Relaxed point defects in LaScO3 (R3c)

Each is one defect in a periodic cell, named by the atoms that it adds and removes. Nearby atoms may have rearranged, and its site needn't be the most stable one. Unless it was free, the lattice is the bulk crystal's, which may come from another functional.

Zr in place of one Sc atom (La12O36Sc11Zr, charge -1, atomic moments summing to 1.3 μB), loosely relaxed in r2SCAN:
60
Lattice="0 3.326 9.2825 0 9.978 0 -8.6412 4.989 0" pbc="T T T"
Sc -2.87 4.971 0.045
Sc -5.795 9.991 0.021
Zr -8.59 14.863 0.196
O -6.55 4.655 0.844
O -1.514 8.604 0.86
O -0.539 1.723 1.143
O -1.157 4.588 1.127
O -7.042 8.712 1.083
O -6.306 11.713 1.072
O -3.996 3.637 1.163
O -3.429 6.605 1.212
La -5.735 6.748 1.302
La -0.042 6.706 1.295
O -4.193 9.578 1.26
La -2.904 11.598 1.305
Sc -5.777 13.331 2.299
Sc -0.019 3.35 2.374
Sc -2.904 8.321 2.35
O -5.259 5.034 3.431
O -1.639 7.045 3.406
O -7.407 7.053 3.437
O -8.108 10.047 3.425
O -2.339 10.037 3.405
O -4.562 12.015 3.418
O -1.739 2.957 3.471
O -4.584 7.927 3.503
O -7.425 12.937 3.514
La -2.896 5.003 3.574
La -5.759 9.992 3.603
La -8.633 15.007 3.707
Sc -5.765 6.661 4.678
Sc -8.636 11.647 4.672
Sc -2.894 11.658 4.66
O -1.218 5.349 5.736
O -0.548 8.359 5.742
O -4.116 10.344 5.718
O -4.046 6.244 5.775
O -6.288 8.323 5.808
O -6.917 11.223 5.773
O -1.213 11.271 5.841
O -3.434 13.329 5.766
O -6.978 15.337 5.761
La -5.792 13.291 5.899
La -8.639 8.329 6.036
La -2.897 8.307 5.951
Sc -2.873 4.979 6.983
Sc -5.755 9.971 7.004
Sc -8.64 14.942 7.009
O -4.462 8.675 8.003
O -7.402 13.597 7.992
O -2.366 6.68 8.067
O -7.478 9.564 8.093
O -1.711 9.559 8.101
O -5.229 11.633 8.131
O -1.637 13.696 8.069
O -4.568 14.54 8.116
O -8.095 16.604 8.096
La -5.717 6.655 8.209
La -2.861 11.636 8.177
La -0.012 6.609 8.301

Zr in place of one Sc atom (La12O36Sc11Zr, atomic moments summing to 0.7 μB), loosely relaxed in r2SCAN:
60
Lattice="0 3.326 9.2825 0 9.978 0 -8.6412 4.989 0" pbc="T T T"
Sc -2.889 4.983 0.039
Sc -5.765 9.971 0.036
Zr -0.002 9.969 0.054
O -0.556 1.77 1.074
O -4.079 3.672 1.124
O -6.818 4.581 1.054
O -1.152 4.602 1.115
O -3.42 6.674 1.119
O -1.276 8.6 1.054
O -6.983 8.687 1.118
O -4.051 9.559 1.13
O -6.26 11.673 1.116
La -5.746 6.682 1.311
La -8.623 11.609 1.302
La -2.913 11.632 1.313
Sc -0.011 3.333 2.363
Sc -2.89 8.297 2.359
Sc -5.753 13.3 2.36
O -1.742 2.927 3.436
O -5.242 5.018 3.448
O -7.416 7.009 3.406
O -1.674 7.005 3.44
O -4.618 7.905 3.445
O -8.121 10.029 3.42
O -2.368 10.016 3.416
O -4.553 11.992 3.441
O -7.503 12.907 3.414
La -2.884 4.982 3.626
La -5.772 9.972 3.623
La -0.005 9.984 3.604
Sc -5.774 6.648 4.681
Sc -0.001 6.647 4.672
Sc -2.877 11.64 4.677
O -6.903 11.244 5.748
O -1.22 5.352 5.761
O -4.046 6.253 5.773
O -0.521 8.335 5.764
O -6.286 8.354 5.756
O -4.085 10.34 5.763
O -1.16 11.235 5.773
O -3.406 13.339 5.757
O -6.982 15.328 5.763
La -2.882 8.313 5.947
La -5.762 13.303 5.934
La -0.002 3.328 6.035
Sc -2.891 4.985 6.996
Sc -5.759 9.981 6.99
Sc -0.002 9.963 6.996
O -2.385 6.694 8.067
O -4.539 8.681 8.066
O -7.467 9.626 8.115
O -1.737 9.551 8.071
O -5.243 11.685 8.066
O -7.426 13.653 8.076
O -1.735 13.67 8.131
O -4.623 14.56 8.077
O -8.099 16.594 8.131
La -5.724 6.642 8.259
La -0.025 6.685 8.261
La -2.909 11.598 8.256

Zr in place of one Sc atom (La26O78Sc25Zr, charge +1), loosely relaxed in r2SCAN:
130
Lattice="-11.5216 3.326 -4.6413 -8.6412 -8.315 4.6413 -2.8804 11.641 4.6413" pbc="T T T"
Zr -11.522 3.325 -4.632
O -12.712 2.022 -3.546
O -9.801 2.952 -3.54
O -12.059 5.009 -3.548
Sc -14.407 1.66 -2.291
Sc -8.639 1.66 -2.292
Sc -11.522 6.656 -2.292
O -16.759 -1.63 -1.204
O -13.182 0.352 -1.23
O -7.431 0.368 -1.215
O -16.127 1.26 -1.213
O -10.378 1.265 -1.221
O -4.613 1.266 -1.206
O -13.877 3.363 -1.22
O -8.117 3.371 -1.225
O -10.309 5.344 -1.225
O -13.263 6.248 -1.226
O -11.006 8.344 -1.212
O -13.194 10.335 -1.209
La -14.4 -1.668 -1.015
La -11.522 3.324 -0.975
La -5.759 3.328 -1.015
La -14.406 8.309 -1.014
Sc -17.277 -0.002 0.031
Sc -11.52 0.001 0.03
Sc -5.764 0.005 0.032
Sc -14.402 4.985 0.03
Sc -8.643 4.99 0.03
Sc -11.526 9.972 0.03
O -14.909 -3.287 1.112
O -9.163 -3.299 1.131
O -18.501 -1.303 1.1
O -12.73 -1.301 1.108
O -6.98 -1.298 1.1
O -15.549 -0.406 1.11
O -9.787 -0.394 1.106
O -4.026 -0.402 1.103
O -17.799 1.704 1.099
O -12.045 1.706 1.104
O -6.279 1.707 1.106
O -15.612 3.682 1.103
O -9.857 3.685 1.106
O -4.103 3.7 1.114
O -18.441 4.596 1.134
O -12.665 4.589 1.108
O -6.913 4.594 1.112
O -14.924 6.684 1.108
O -9.166 6.69 1.103
O -12.742 8.678 1.108
O -6.964 8.682 1.132
O -15.555 9.566 1.115
O -9.791 9.573 1.104
O -12.041 11.684 1.098
La -17.249 -3.29 1.326
La -11.526 -3.33 1.304
La -14.404 1.655 1.303
La -8.638 1.665 1.304
La -2.93 1.674 1.328
La -5.759 6.65 1.303
La -17.281 6.656 1.304
La -11.522 6.656 1.306
La -14.387 11.596 1.327
Sc -8.643 -1.648 2.347
Sc -17.27 3.318 2.346
Sc -11.522 3.325 2.35
Sc -8.654 8.306 2.347
Sc -14.391 -1.658 2.356
Sc -5.772 3.331 2.357
Sc -14.402 8.301 2.358
O -11.003 -4.955 3.427
O -13.185 -2.963 3.431
O -7.417 -2.945 3.424
O -16.14 -2.063 3.418
O -10.368 -2.069 3.431
O -13.876 0.041 3.432
O -8.118 0.05 3.425
O -16.058 2.013 3.421
O -4.545 2.018 3.417
O -19.003 2.904 3.426
O -7.5 2.928 3.431
O -16.771 5.02 3.433
O -5.245 5.027 3.436
O -18.95 7.014 3.423
O -13.187 7.004 3.429
O -7.427 7.021 3.43
O -16.134 7.909 3.434
O -10.387 7.91 3.425
O -4.61 7.912 3.425
O -13.879 10.018 3.419
O -8.146 10.013 3.429
O -10.327 2.033 3.458
O -13.236 2.936 3.461
O -11 5.004 3.461
La -8.651 -4.932 3.583
La -17.287 0.002 3.628
La -11.519 -0.006 3.622
La -5.76 -0.007 3.624
La -20.107 4.966 3.582
La -14.412 4.986 3.625
La -8.639 4.995 3.625
La -5.808 9.939 3.582
La -11.518 9.979 3.626
Sc -11.52 -3.327 4.673
Sc -14.402 1.659 4.675
Sc -8.639 1.664 4.675
Sc -17.284 6.649 4.672
Sc -11.524 6.653 4.676
Sc -5.762 6.652 4.674
O -9.777 -3.734 5.731
O -12.037 -1.621 5.746
O -12.662 1.263 5.75
O -9.164 3.373 5.746
O -18.512 5.344 5.728
O -12.741 5.345 5.748
O -6.979 5.354 5.749
O -6.281 8.369 5.729
O -9.842 0.358 5.761
La -11.52 3.328 5.821
O -14.933 3.354 5.76
O -15.552 6.245 5.751
O -9.793 6.268 5.765
La -8.638 -1.668 5.94
La -17.29 3.325 5.94
La -8.64 8.322 5.942
Sc -11.517 -0.006 6.987
Sc -14.41 4.986 6.987
Sc -8.639 4.995 6.987
O -10.971 1.712 8.068
O -13.189 3.652 8.059
O -10.402 4.605 8.064

Zr in place of one Sc atom (La12O36Sc11Zr, charge +1), relaxed in HSE06:
60
Lattice="0 3.326 9.2825 0 9.978 0 -8.6412 4.989 0" pbc="T T T"
Sc -2.88 4.989 0.041
Zr 0 9.979 0.023
Sc -5.762 9.976 0.054
O -0.541 1.692 1.076
O -4.121 3.681 1.082
O -6.921 4.615 1.095
O -1.131 4.573 1.086
O -3.392 6.719 1.077
O -6.985 8.663 1.105
O -1.192 8.672 1.086
O -4.015 9.568 1.103
O -6.28 11.701 1.094
La -5.723 6.682 1.378
La -8.627 11.601 1.38
La -2.929 11.646 1.379
Sc -0.001 3.32 2.355
Sc -2.876 8.316 2.369
Sc -5.766 13.306 2.368
O -1.735 2.931 3.433
O -5.238 5.052 3.402
O -7.442 7.006 3.44
O -1.652 7.002 3.41
O -4.623 7.904 3.411
O -8.121 10.013 3.424
O -2.356 10.03 3.414
O -4.532 11.995 3.403
O -7.508 12.901 3.415
La -2.882 4.991 3.684
La -5.76 9.976 3.681
La -0.004 9.971 3.717
Sc -5.762 6.647 4.689
Sc -0.001 6.655 4.686
Sc -2.88 11.641 4.688
O -1.227 5.335 5.728
O -6.284 8.38 5.716
O -6.897 11.24 5.738
O -1.128 11.236 5.735
O -3.409 13.358 5.731
O -6.98 15.313 5.744
O -4.033 6.249 5.769
O -0.516 8.357 5.763
O -4.096 10.342 5.762
La -8.639 8.317 5.874
La -2.882 8.313 6.001
La -5.759 13.299 6
Sc -2.872 4.982 6.999
Sc -5.771 9.973 6.999
Sc -8.64 14.976 7.012
O -7.545 9.585 8.049
O -1.647 13.612 8.045
O -2.359 6.704 8.05
O -4.54 8.667 8.053
O -1.743 9.576 8.059
O -5.266 11.682 8.067
O -7.419 13.681 8.077
O -4.6 14.545 8.077
O -8.086 16.707 8.053
La -5.703 6.624 8.288
La -0.008 6.708 8.282
La -2.934 11.605 8.288

Zr in place of one Sc atom (La12O36Sc11Zr, atomic moments summing to 0.7 μB), relaxed in HSE06:
60
Lattice="0 3.326 9.2825 0 9.978 0 -8.6412 4.989 0" pbc="T T T"
Sc -2.881 4.988 0.045
Sc -5.76 9.977 0.036
Zr -8.64 14.965 0.09
O -0.566 1.82 1.014
O -6.779 4.581 1.016
O -1.284 8.578 1.027
O -4.08 3.663 1.097
O -1.134 4.608 1.095
O -3.424 6.696 1.091
O -6.99 8.689 1.093
O -4.035 9.556 1.103
O -6.259 11.692 1.09
La -8.614 11.611 1.35
La -5.751 6.689 1.363
La -2.908 11.632 1.357
Sc -0.007 3.337 2.371
Sc -2.885 8.301 2.366
Sc -5.747 13.305 2.359
O -1.755 2.915 3.397
O -5.231 5.037 3.417
O -7.405 6.986 3.363
O -1.671 6.996 3.425
O -4.631 7.915 3.421
O -2.349 10.035 3.387
O -8.116 10.054 3.384
O -4.542 11.988 3.418
O -7.518 12.912 3.381
La -2.881 4.978 3.677
La -5.767 9.982 3.67
La -8.64 14.97 3.685
Sc -0.001 6.648 4.678
Sc -5.771 6.656 4.682
Sc -2.872 11.641 4.682
O -4.031 6.252 5.748
O -6.309 8.368 5.737
O -0.52 8.362 5.728
O -4.095 10.326 5.731
O -6.878 11.242 5.707
O -3.4 13.369 5.716
O -6.992 15.321 5.726
O -1.205 5.333 5.759
O -1.148 11.257 5.77
La -2.878 8.309 5.998
La -5.756 13.311 5.985
La -0.003 3.323 6.116
Sc -2.89 4.989 7.005
Sc -5.756 9.987 6.996
Sc -8.638 14.955 7.002
O -2.382 6.712 8.044
O -4.523 8.682 8.042
O -5.234 11.705 8.034
O -7.412 13.649 8.047
O -4.634 14.559 8.046
O -1.739 9.55 8.05
O -7.477 9.625 8.103
O -1.727 13.659 8.122
O -8.088 16.615 8.12
La -5.711 6.645 8.315
La -0.022 6.696 8.316
La -2.911 11.595 8.318

Zr in place of one Sc atom (La12O36Sc11Zr, charge -1, atomic moments summing to 1.3 μB), loosely relaxed in HSE06:
60
Lattice="0 3.326 9.2825 0 9.978 0 -8.6412 4.989 0" pbc="T T T"
Sc -5.793 9.991 0.029
Sc -2.87 4.974 0.052
Zr -8.59 14.86 0.219
O -6.532 4.657 0.845
O -1.529 8.593 0.859
O -0.563 1.773 1.094
O -4.004 3.628 1.132
O -1.145 4.607 1.111
O -7.048 8.698 1.062
O -6.314 11.728 1.057
O -3.44 6.615 1.194
O -4.196 9.58 1.262
La -2.908 11.605 1.347
La -5.746 6.733 1.359
La -0.04 6.739 1.355
Sc -5.768 13.336 2.305
Sc -0.021 3.357 2.374
Sc -2.912 8.322 2.354
O -5.247 5.05 3.411
O -7.406 7.039 3.415
O -1.621 7.039 3.383
O -2.334 10.05 3.39
O -8.093 10.066 3.398
O -4.545 12.002 3.397
O -1.751 2.96 3.451
O -4.59 7.922 3.503
O -7.413 12.928 3.522
La -2.898 5.011 3.613
La -5.744 9.999 3.65
La -8.629 14.98 3.727
Sc -5.766 6.659 4.688
Sc -8.632 11.64 4.682
Sc -2.89 11.662 4.67
O -1.23 5.331 5.705
O -0.552 8.368 5.723
O -4.121 10.338 5.709
O -3.443 13.341 5.746
O -6.985 15.322 5.743
O -4.035 6.239 5.761
O -6.298 8.33 5.791
O -6.911 11.212 5.763
O -1.206 11.272 5.831
La -5.791 13.283 5.939
La -2.901 8.308 5.99
La -0.004 3.331 6.096
Sc -2.875 4.976 6.991
Sc -5.756 9.965 7.015
Sc 0 9.951 7.019
O -2.354 6.698 8.033
O -4.455 8.66 7.983
O -7.395 13.59 7.975
O -1.636 13.669 8.044
O -7.487 9.559 8.083
O -1.73 9.559 8.07
O -5.225 11.647 8.106
O -4.574 14.536 8.108
O -8.081 16.613 8.074
La -2.865 11.631 8.185
La -5.713 6.648 8.261
La -0.014 6.604 8.357
